Relaxed crystal structures

Au2InGa (P63/mmc), relaxed in r2SCAN:
{"group": "P6_3/mmc", "cell": {"a": 3.863, "c": 12.833}, "sites": [["In", "2c", "1/3", "2/3", 0.25], ["Ga", "2a", 0, 0, 0], ["Au", "4f", "1/3", "2/3", 0.6118]]}

AuInGa (P4/nmm), relaxed in r2SCAN:
{"group": "P4/nmm", "origin": 1, "cell": {"a": 4.496, "c": 6.32}, "sites": [["Ga", "2a", 0, 0, 0], ["In", "2b", 0, 0, 0.5], ["Au", "2c", 0, 0.5, 0.2239]]}

Au2InGa2 (P63/mmc), relaxed in r2SCAN:
{"group": "P6_3/mmc", "cell": {"a": 4.224, "c": 13.046}, "sites": [["In", "2b", 0, 0, 0.25], ["Au", "4f", "1/3", "2/3", 0.138], ["Ga", "4f", "1/3", "2/3", 0.5626]]}

Au2Ga2Bi (P63/mmc), relaxed in r2SCAN:
{"group": "P6_3/mmc", "cell": {"a": 4.372, "c": 13.228}, "sites": [["Bi", "2b", 0, 0, 0.25], ["Au", "4f", "1/3", "2/3", 0.1282], ["Ga", "4f", "1/3", "2/3", 0.5677]]}

Au2Ga2Bi (P-3m1), relaxed in r2SCAN:
{"group": "P-3m1", "cell": {"a": 4.222, "c": 7.143}, "sites": [["Bi", "1a", 0, 0, 0], ["Au", "2d", "1/3", "2/3", 0.2549], ["Ga", "2d", "1/3", "2/3", 0.6261]]}

AuGaSn (P4/nmm), relaxed in r2SCAN:
{"group": "P4/nmm", "origin": 1, "cell": {"a": 4.563, "c": 6.344}, "sites": [["Ga", "2a", 0, 0, 0], ["Sn", "2b", 0, 0, 0.5], ["Au", "2c", 0, 0.5, 0.2165]]}

Au2GaSn (P-6m2), relaxed in r2SCAN:
{"group": "P-6m2", "cell": {"a": 4.121, "c": 5.678}, "sites": [["Au", "2g", 0, 0, 0.2404], ["Ga", "1c", "1/3", "2/3", 0], ["Sn", "1f", "2/3", "1/3", 0.5]]}
